Crystal record: AlLu2TaO7 (Cmcm)

AlLu2TaO7 was derived from LaLu2TaO7 (Cmcm; itself a constructed crystal) by replacing La by Al.

How was it computed?
Structure relaxed by r2SCAN in the program VASP. Also run on that structure: the hybrid HSE06 (VASP). Relaxed separately: PBEsol (VASP) and the machine-learned potential MACE-MPA-0.

Computing times, on virtual CPUs of a shared Intel Xeon server
Method | k-points | One run
r2SCAN (VASP) | 4×4×3 | 4.2 min on 8 CPUs
PBEsol (VASP) | 4×4×3 | 2.4 min on 8 CPUs
HSE06 (VASP) | 2×2×2 | 19 min on 16 CPUs
MACE-MPA-0 | n/a | 1 s on 1 CPU
One run is the wall time to compute the 22-atom cell from scratch, at fixed geometry with those k-points, plus any analysis of its bands, orbitals and charges, which differs between methods.

A machine-learned potential finds that this structure, once disturbed, distorts and gains at least 171 meV per atom.

Where are the atoms?
data_AlLu2TaO7
_symmetry_space_group_name_H-M 'Cmcm'
_symmetry_Int_Tables_number 63
_cell_length_a 7.5
_cell_length_b 10.258
_cell_length_c 6.956
_cell_angle_alpha 90
_cell_angle_beta 90
_cell_angle_gamma 90
loop_
_atom_site_label
_atom_site_fract_x
_atom_site_fract_y
_atom_site_fract_z
O1 0 0.1276 0.75
O2 0 0.5836 0.25
O3 0 0.1118 0.25
O4 0.1942 0.3745 0.0396
Al1 0 0 0
Lu1 0.2689 0.2297 0.25
Ta1 0 0.5 0

Lu has 7 O at 2.16 to 2.35 Å; Ta has 6 O at 1.94 to 1.96 Å; Al has 8 O at 2.08 to 2.64 Å.

What does the calculation predict?
Property | r2SCAN | HSE06 | PBEsol | MACE-MPA-0
Band gap (eV) | 2.16 | 3.09 | 1.51 | n/a
Formation energy (eV/atom) | −3.218 | n/a | −3.016 | −3.160
Volume per atom (Å³) | 12.16 | n/a | 12.03 | 12.29
Harmonic-mean electron mass (m_e) | 0.387 | n/a | 0.345 | n/a
Harmonic-mean hole mass (m_e) | 1.69 | n/a | 1.67 | n/a

In r2SCAN the gap is indirect; the valence edge is mainly O p.

What is known of its stability?
At 0 K, MACE-MPA-0 finds it unstable, with imaginary vibration at the zone centre (down to 300i cm⁻¹).